Relaxed structures from a DFT study of the reaction GaCl3(g) → GaCl2* + Cl* (dissociative adsorption; GaCl2 goes to the Ga atom and Cl to the N atom) at two bonded surface atoms (bare Ga and bare N) on clean GaN(11-20)

They can include metastable forms and reference structures, such as a clean host or a free molecule. Learned potentials proposed many of the starting structures, and made any amorphous part.

A slab (Ga40H16N40), relaxed in r2SCAN+rVV10 with the first 32 atoms held:
96
Lattice="11.0051 0 0 0 10.3482 0 0 0 22.5" pbc="T T F"
H 3.844 2.071 6
H 9.347 2.071 6
H 1.658 4.658 6
H 7.161 4.658 6
H 3.844 7.245 6
H 9.347 7.245 6
H 1.658 9.832 6
H 7.161 9.832 6
H 1.394 2.281 6.458
H 6.897 2.281 6.458
H 4.109 4.868 6.458
H 9.611 4.868 6.458
H 1.394 7.455 6.458
H 6.897 7.455 6.458
H 4.109 10.042 6.458
H 9.611 10.042 6.458
Ga 0.917 0 7.284
Ga 6.42 0 7.284
N 0.917 1.949 7.284
N 6.42 1.949 7.284
Ga 4.585 2.587 7.284
Ga 10.088 2.587 7.284
N 4.585 4.536 7.284
N 10.088 4.536 7.284
Ga 0.917 5.174 7.284
Ga 6.42 5.174 7.284
N 0.917 7.123 7.284
N 6.42 7.123 7.284
Ga 4.585 7.761 7.284
Ga 10.088 7.761 7.284
N 4.585 9.71 7.284
N 10.088 9.71 7.284
Ga 3.647 0.027 8.871
Ga 9.149 0.027 8.871
N 3.687 1.972 8.891
N 9.189 1.972 8.891
Ga 1.856 2.614 8.871
Ga 7.358 2.614 8.871
N 1.815 4.559 8.891
N 7.318 4.559 8.891
Ga 3.647 5.201 8.871
Ga 9.149 5.201 8.871
N 3.687 7.146 8.891
N 9.19 7.146 8.891
Ga 1.856 7.788 8.871
Ga 7.358 7.788 8.871
N 1.816 9.734 8.891
N 7.318 9.734 8.891
Ga 0.904 0.028 10.459
Ga 6.406 0.029 10.459
N 0.935 1.979 10.458
N 6.438 1.979 10.458
Ga 4.599 2.616 10.459
Ga 10.101 2.615 10.46
N 4.568 4.566 10.457
N 10.07 4.566 10.458
Ga 0.904 5.202 10.46
Ga 6.406 5.203 10.459
N 0.935 7.154 10.458
N 6.437 7.154 10.458
Ga 4.599 7.789 10.46
Ga 10.101 7.79 10.46
N 4.568 9.741 10.458
N 10.07 9.741 10.458
Ga 3.651 0.021 12.1
Ga 9.153 0.021 12.101
N 3.67 1.967 12.07
N 9.173 1.967 12.07
Ga 1.852 2.608 12.101
Ga 7.354 2.608 12.101
N 1.832 4.554 12.07
N 7.335 4.554 12.07
Ga 3.651 5.195 12.101
Ga 9.153 5.195 12.101
N 3.67 7.141 12.07
N 9.173 7.141 12.07
Ga 1.852 7.782 12.101
Ga 7.355 7.782 12.101
N 1.832 9.728 12.07
N 7.335 9.728 12.07
Ga 0.737 0.145 13.445
Ga 6.239 0.145 13.445
Ga 4.766 2.732 13.445
Ga 10.268 2.733 13.445
Ga 0.737 5.319 13.445
Ga 6.239 5.32 13.445
Ga 4.766 7.907 13.445
Ga 10.269 7.907 13.445
N 0.931 1.956 13.649
N 6.434 1.956 13.649
N 4.571 4.543 13.649
N 10.074 4.543 13.649
N 0.932 7.13 13.649
N 6.434 7.13 13.649
N 4.571 9.717 13.649
N 10.074 9.717 13.649

A slab (Cl3Ga41H16N40), relaxed in r2SCAN+rVV10 with the first 32 atoms held:
100
Lattice="11.0051 0 0 0 10.3482 0 0 0 22.5" pbc="T T F"
H 3.844 2.071 6
H 9.347 2.071 6
H 1.658 4.658 6
H 7.161 4.658 6
H 3.844 7.245 6
H 9.347 7.245 6
H 1.658 9.832 6
H 7.161 9.832 6
H 1.394 2.281 6.458
H 6.897 2.281 6.458
H 4.109 4.868 6.458
H 9.611 4.868 6.458
H 1.394 7.455 6.458
H 6.897 7.455 6.458
H 4.109 10.042 6.458
H 9.611 10.042 6.458
Ga 0.917 0 7.284
Ga 6.42 0 7.284
N 0.917 1.949 7.284
N 6.42 1.949 7.284
Ga 4.585 2.587 7.284
Ga 10.088 2.587 7.284
N 4.585 4.536 7.284
N 10.088 4.536 7.284
Ga 0.917 5.174 7.284
Ga 6.42 5.174 7.284
N 0.917 7.123 7.284
N 6.42 7.123 7.284
Ga 4.585 7.761 7.284
Ga 10.088 7.761 7.284
N 4.585 9.71 7.284
N 10.088 9.71 7.284
Ga 3.644 0.024 8.869
Ga 9.152 0.025 8.869
N 3.685 1.974 8.89
N 9.189 1.971 8.888
Ga 1.853 2.618 8.87
Ga 7.361 2.612 8.865
N 1.813 4.563 8.902
N 7.317 4.558 8.889
Ga 3.64 5.206 8.872
Ga 9.152 5.202 8.869
N 3.692 7.148 8.901
N 9.187 7.146 8.887
Ga 1.856 7.784 8.874
Ga 7.357 7.79 8.867
N 1.816 9.732 8.888
N 7.32 9.734 8.887
N 6.432 1.978 10.449
Ga 6.406 5.216 10.445
N 6.429 7.158 10.448
N 10.076 9.737 10.45
Ga 0.91 0.024 10.461
Ga 6.403 0.025 10.451
N 0.939 1.978 10.453
Ga 4.597 2.612 10.452
Ga 10.106 2.612 10.456
N 4.568 4.567 10.483
N 10.068 4.561 10.451
Ga 0.899 5.202 10.488
N 0.936 7.15 10.456
Ga 4.592 7.795 10.489
Ga 10.102 7.786 10.457
N 4.565 9.746 10.455
Ga 3.655 0.011 12.103
Ga 9.16 0.015 12.091
N 3.665 1.98 12.072
N 9.172 1.96 12.055
Ga 1.834 2.612 12.104
Ga 7.366 2.598 12.076
N 7.325 4.541 12.05
N 1.821 4.558 12.101
Ga 3.61 5.227 12.059
Ga 9.17 5.193 12.096
N 9.156 7.135 12.05
N 3.676 7.152 12.104
Ga 1.837 7.77 12.115
Ga 7.344 7.789 12.088
N 1.838 9.72 12.067
N 7.341 9.731 12.053
Ga 0.723 0.119 13.439
Ga 6.256 0.138 13.429
Ga 4.779 2.655 13.437
Ga 10.253 2.73 13.447
Ga 6.321 5.349 13.418
Ga 10.255 7.889 13.433
N 0.906 1.926 13.62
N 6.46 1.962 13.64
N 10.055 4.536 13.632
Ga 0.767 5.281 13.6
N 0.907 7.126 13.64
N 6.422 7.143 13.621
Ga 4.702 7.903 13.597
N 10.056 9.702 13.641
N 4.585 9.752 13.644
N 4.583 4.54 13.685
Ga 3.909 4.985 15.41
Cl 1.776 4.386 15.622
Cl 3.788 7.199 15.688
Cl 5.097 4.036 16.913

A slab (Cl3Ga41H16N40), relaxed in r2SCAN+rVV10 with the first 32 atoms held:
100
Lattice="11.0051 0 0 0 10.3482 0 0 0 22.5" pbc="T T F"
H 3.844 2.071 6
H 9.347 2.071 6
H 1.658 4.658 6
H 7.161 4.658 6
H 3.844 7.245 6
H 9.347 7.245 6
H 1.658 9.832 6
H 7.161 9.832 6
H 1.394 2.281 6.458
H 6.897 2.281 6.458
H 4.109 4.868 6.458
H 9.611 4.868 6.458
H 1.394 7.455 6.458
H 6.897 7.455 6.458
H 4.109 10.042 6.458
H 9.611 10.042 6.458
Ga 0.917 0 7.284
Ga 6.42 0 7.284
N 0.917 1.949 7.284
N 6.42 1.949 7.284
Ga 4.585 2.587 7.284
Ga 10.088 2.587 7.284
N 4.585 4.536 7.284
N 10.088 4.536 7.284
Ga 0.917 5.174 7.284
Ga 6.42 5.174 7.284
N 0.917 7.123 7.284
N 6.42 7.123 7.284
Ga 4.585 7.761 7.284
Ga 10.088 7.761 7.284
N 4.585 9.71 7.284
N 10.088 9.71 7.284
Ga 3.645 0.03 8.868
Ga 9.151 0.028 8.869
N 3.69 1.978 8.896
N 9.19 1.973 8.888
Ga 1.856 2.617 8.872
Ga 7.36 2.612 8.865
N 1.811 4.563 8.904
N 7.316 4.559 8.891
Ga 3.641 5.198 8.875
Ga 9.151 5.202 8.87
N 3.687 7.143 8.893
N 9.187 7.146 8.887
Ga 1.854 7.786 8.869
Ga 7.359 7.789 8.866
N 1.817 9.733 8.889
N 7.319 9.733 8.887
N 6.433 1.977 10.444
N 0.935 7.152 10.45
N 6.429 7.153 10.448
N 10.076 9.74 10.449
Ga 0.908 0.032 10.459
Ga 6.404 0.027 10.452
N 0.941 1.984 10.456
Ga 4.598 2.607 10.477
Ga 10.107 2.617 10.455
N 4.565 4.564 10.486
N 10.066 4.567 10.455
Ga 0.899 5.202 10.49
Ga 6.404 5.208 10.451
Ga 4.593 7.791 10.461
Ga 10.102 7.788 10.455
N 4.565 9.74 10.455
N 7.345 9.72 12.049
Ga 3.646 0.02 12.094
Ga 9.159 0.029 12.087
N 3.669 1.972 12.08
N 9.176 1.972 12.051
Ga 1.841 2.61 12.112
Ga 7.358 2.598 12.076
N 7.318 4.547 12.062
N 1.818 4.561 12.113
Ga 3.617 5.199 12.075
Ga 9.162 5.194 12.1
N 3.666 7.137 12.085
N 9.16 7.138 12.053
Ga 1.832 7.784 12.099
Ga 7.355 7.781 12.081
N 1.833 9.732 12.068
Ga 0.723 0.14 13.447
Ga 6.283 0.137 13.438
Ga 10.255 2.743 13.447
Ga 6.286 5.323 13.436
Ga 4.766 7.926 13.446
Ga 10.254 7.916 13.427
N 0.91 1.949 13.639
N 6.475 1.951 13.615
Ga 4.728 2.557 13.561
N 10.055 4.55 13.637
Ga 0.758 5.312 13.588
N 6.424 7.126 13.632
N 0.907 7.157 13.622
N 4.597 9.734 13.633
N 10.052 9.725 13.642
N 4.575 4.507 13.681
Ga 3.872 4.555 15.447
Cl 3.916 2.287 15.762
Cl 1.704 4.868 15.772
Cl 5.036 5.702 16.816

A slab (Cl3Ga41H16N40), relaxed in r2SCAN+rVV10 with the first 32 atoms held:
100
Lattice="11.0051 0 0 0 10.3482 0 0 0 22.5" pbc="T T F"
H 3.844 2.071 6
H 9.347 2.071 6
H 1.658 4.658 6
H 7.161 4.658 6
H 3.844 7.245 6
H 9.347 7.245 6
H 1.658 9.832 6
H 7.161 9.832 6
H 1.394 2.281 6.458
H 6.897 2.281 6.458
H 4.109 4.868 6.458
H 9.611 4.868 6.458
H 1.394 7.455 6.458
H 6.897 7.455 6.458
H 4.109 10.042 6.458
H 9.611 10.042 6.458
Ga 0.917 0 7.284
Ga 6.42 0 7.284
N 0.917 1.949 7.284
N 6.42 1.949 7.284
Ga 4.585 2.587 7.284
Ga 10.088 2.587 7.284
N 4.585 4.536 7.284
N 10.088 4.536 7.284
Ga 0.917 5.174 7.284
Ga 6.42 5.174 7.284
N 0.917 7.123 7.284
N 6.42 7.123 7.284
Ga 4.585 7.761 7.284
Ga 10.088 7.761 7.284
N 4.585 9.71 7.284
N 10.088 9.71 7.284
Ga 3.646 0.026 8.872
Ga 9.147 0.026 8.869
N 3.688 1.974 8.895
N 9.187 1.972 8.889
Ga 1.857 2.613 8.87
Ga 7.356 2.615 8.87
N 1.821 4.559 8.892
N 7.316 4.56 8.894
Ga 3.65 5.204 8.869
Ga 9.148 5.202 8.866
N 3.689 7.148 8.898
N 9.187 7.147 8.888
Ga 1.858 7.788 8.871
Ga 7.355 7.788 8.867
N 1.816 9.734 8.891
N 7.316 9.734 8.889
N 10.081 4.563 10.444
N 6.429 7.152 10.444
Ga 0.904 0.028 10.46
Ga 6.401 0.031 10.455
N 0.934 1.98 10.456
N 6.43 1.981 10.453
Ga 4.594 2.609 10.472
Ga 10.099 2.611 10.456
N 4.571 4.563 10.466
Ga 0.909 5.204 10.458
Ga 6.41 5.206 10.466
N 0.934 7.153 10.455
Ga 4.595 7.794 10.479
Ga 10.1 7.791 10.455
N 4.563 9.744 10.461
N 10.071 9.741 10.453
Ga 3.65 0.004 12.113
Ga 9.149 0.022 12.093
N 3.658 1.965 12.082
N 9.164 1.965 12.061
Ga 1.839 2.604 12.105
Ga 7.342 2.592 12.1
N 7.357 4.538 12.056
N 1.839 4.555 12.083
Ga 3.648 5.223 12.057
Ga 9.169 5.195 12.073
N 9.157 7.139 12.051
N 3.665 7.151 12.089
Ga 1.843 7.783 12.105
Ga 7.333 7.793 12.08
N 1.826 9.728 12.072
N 7.335 9.733 12.052
Ga 0.723 0.139 13.445
Ga 6.239 0.113 13.443
Ga 10.249 2.729 13.442
Ga 0.715 5.325 13.44
Ga 10.237 7.907 13.435
Ga 4.72 2.624 13.517
Ga 6.439 5.328 13.51
N 6.427 1.931 13.637
N 0.908 1.951 13.641
N 4.66 4.54 13.559
N 10.059 4.542 13.64
N 0.899 7.132 13.635
N 6.434 7.159 13.617
Ga 4.722 7.876 13.553
N 10.057 9.717 13.646
N 4.562 9.714 13.664
Ga 4.409 4.827 15.401
Cl 3.585 6.806 15.789
Cl 3.515 2.88 15.912
Cl 6.594 4.771 15.953

A slab (Cl3Ga41H16N40), relaxed in r2SCAN+rVV10 with the first 32 atoms held:
100
Lattice="11.0051 0 0 0 10.3482 0 0 0 22.5" pbc="T T F"
H 3.844 2.071 6
H 9.347 2.071 6
H 1.658 4.658 6
H 7.161 4.658 6
H 3.844 7.245 6
H 9.347 7.245 6
H 1.658 9.832 6
H 7.161 9.832 6
H 1.394 2.281 6.458
H 6.897 2.281 6.458
H 4.109 4.868 6.458
H 9.611 4.868 6.458
H 1.394 7.455 6.458
H 6.897 7.455 6.458
H 4.109 10.042 6.458
H 9.611 10.042 6.458
Ga 0.917 0 7.284
Ga 6.42 0 7.284
N 0.917 1.949 7.284
N 6.42 1.949 7.284
Ga 4.585 2.587 7.284
Ga 10.088 2.587 7.284
N 4.585 4.536 7.284
N 10.088 4.536 7.284
Ga 0.917 5.174 7.284
Ga 6.42 5.174 7.284
N 0.917 7.123 7.284
N 6.42 7.123 7.284
Ga 4.585 7.761 7.284
Ga 10.088 7.761 7.284
N 4.585 9.71 7.284
N 10.088 9.71 7.284
Ga 3.644 0.025 8.866
Ga 9.151 0.026 8.875
N 3.683 1.972 8.888
N 9.194 1.974 8.901
Ga 1.85 2.613 8.871
Ga 7.364 2.616 8.869
N 1.82 4.559 8.892
N 7.314 4.562 8.89
Ga 3.644 5.206 8.86
Ga 9.145 5.205 8.859
N 3.682 7.148 8.89
N 9.195 7.149 8.903
Ga 1.848 7.79 8.872
Ga 7.363 7.788 8.868
N 1.814 9.736 8.89
N 7.32 9.734 8.887
Ga 4.605 2.606 10.444
N 10.086 4.553 10.437
N 6.43 7.159 10.444
Ga 0.899 0.027 10.461
Ga 6.414 0.023 10.458
N 0.934 1.979 10.455
N 6.438 1.975 10.454
Ga 10.098 2.596 10.494
N 4.57 4.558 10.459
Ga 0.907 5.211 10.454
Ga 6.407 5.215 10.471
N 0.924 7.154 10.452
Ga 4.599 7.799 10.454
Ga 10.089 7.795 10.502
N 4.568 9.748 10.453
N 10.069 9.744 10.461
N 7.311 4.55 12.038
Ga 3.647 5.235 12.017
Ga 9.14 5.206 11.994
Ga 3.643 0.014 12.092
Ga 9.166 0.004 12.122
N 3.654 1.981 12.06
N 9.183 1.964 12.11
Ga 1.815 2.603 12.106
Ga 7.37 2.608 12.084
N 1.837 4.554 12.083
N 3.645 7.149 12.053
N 9.166 7.14 12.104
Ga 1.815 7.793 12.102
Ga 7.337 7.768 12.103
N 1.831 9.734 12.062
N 7.342 9.721 12.06
Ga 6.253 0.105 13.44
Ga 4.77 2.623 13.425
Ga 0.755 5.352 13.445
Ga 4.741 7.903 13.438
Ga 0.731 0.127 13.453
N 0.937 1.946 13.646
N 6.44 1.934 13.639
Ga 10.204 2.615 13.638
N 4.671 4.546 13.615
N 10.061 4.536 13.591
N 0.916 7.15 13.631
N 6.387 7.145 13.62
N 4.56 9.726 13.643
Ga 6.572 5.295 13.733
Ga 10.177 7.854 13.659
N 10.072 9.71 13.665
Ga 8.64 4.816 14.934
Cl 3.724 5.07 15.021
Cl 9.244 2.675 15.809
Cl 9.422 6.894 15.753

A slab (Cl3Ga41H16N40), relaxed in r2SCAN+rVV10 with the first 32 atoms held:
100
Lattice="11.0051 0 0 0 10.3482 0 0 0 22.5" pbc="T T F"
H 3.844 2.071 6
H 9.347 2.071 6
H 1.658 4.658 6
H 7.161 4.658 6
H 3.844 7.245 6
H 9.347 7.245 6
H 1.658 9.832 6
H 7.161 9.832 6
H 1.394 2.281 6.458
H 6.897 2.281 6.458
H 4.109 4.868 6.458
H 9.611 4.868 6.458
H 1.394 7.455 6.458
H 6.897 7.455 6.458
H 4.109 10.042 6.458
H 9.611 10.042 6.458
Ga 0.917 0 7.284
Ga 6.42 0 7.284
N 0.917 1.949 7.284
N 6.42 1.949 7.284
Ga 4.585 2.587 7.284
Ga 10.088 2.587 7.284
N 4.585 4.536 7.284
N 10.088 4.536 7.284
Ga 0.917 5.174 7.284
Ga 6.42 5.174 7.284
N 0.917 7.123 7.284
N 6.42 7.123 7.284
Ga 4.585 7.761 7.284
Ga 10.088 7.761 7.284
N 4.585 9.71 7.284
N 10.088 9.71 7.284
Ga 3.646 0.026 8.865
Ga 9.148 0.022 8.872
N 3.684 1.974 8.887
N 9.188 1.97 8.888
Ga 1.85 2.615 8.87
Ga 7.362 2.612 8.871
N 1.816 4.561 8.895
N 7.314 4.561 8.899
Ga 3.642 5.203 8.858
Ga 9.148 5.207 8.868
N 3.683 7.145 8.891
N 9.193 7.15 8.892
Ga 1.849 7.79 8.875
Ga 7.365 7.793 8.86
N 1.818 9.735 8.887
N 7.312 9.737 8.902
Ga 4.607 2.605 10.441
N 10.064 4.56 10.449
N 6.414 7.148 10.441
N 4.574 9.746 10.445
N 10.074 9.741 10.446
Ga 0.904 0.025 10.459
Ga 6.416 0.03 10.497
N 0.933 1.981 10.454
N 6.439 1.982 10.462
Ga 10.095 2.609 10.461
N 4.579 4.559 10.456
Ga 0.891 5.208 10.461
Ga 6.418 5.2 10.48
N 0.944 7.153 10.464
Ga 4.585 7.805 10.453
Ga 10.109 7.791 10.484
N 3.655 1.971 12.049
Ga 3.623 5.232 11.992
N 9.166 7.138 12.041
Ga 7.372 7.801 11.997
Ga 3.665 0.004 12.087
Ga 9.173 0.001 12.108
N 9.174 1.958 12.067
Ga 1.832 2.616 12.096
Ga 7.362 2.585 12.107
N 7.309 4.543 12.097
N 1.839 4.566 12.071
Ga 9.161 5.2 12.09
N 3.675 7.148 12.089
Ga 1.802 7.795 12.142
N 1.849 9.732 12.053
N 7.334 9.735 12.1
Ga 0.745 0.136 13.432
Ga 4.77 2.578 13.421
Ga 10.276 2.714 13.449
Ga 4.76 7.941 13.449
Ga 0.74 5.342 13.468
N 0.952 1.954 13.649
N 4.603 4.522 13.592
N 10.091 4.525 13.615
N 6.464 7.136 13.628
N 4.591 9.743 13.618
N 10.102 9.726 13.625
Ga 6.352 0.078 13.663
N 6.451 1.956 13.67
Ga 6.445 5.227 13.652
N 0.871 7.151 13.659
Ga 10.117 7.851 13.692
Ga 7.965 7.467 14.925
Cl 3.675 5.069 14.994
Cl 7.239 5.047 15.739
Cl 7.122 9.587 15.717
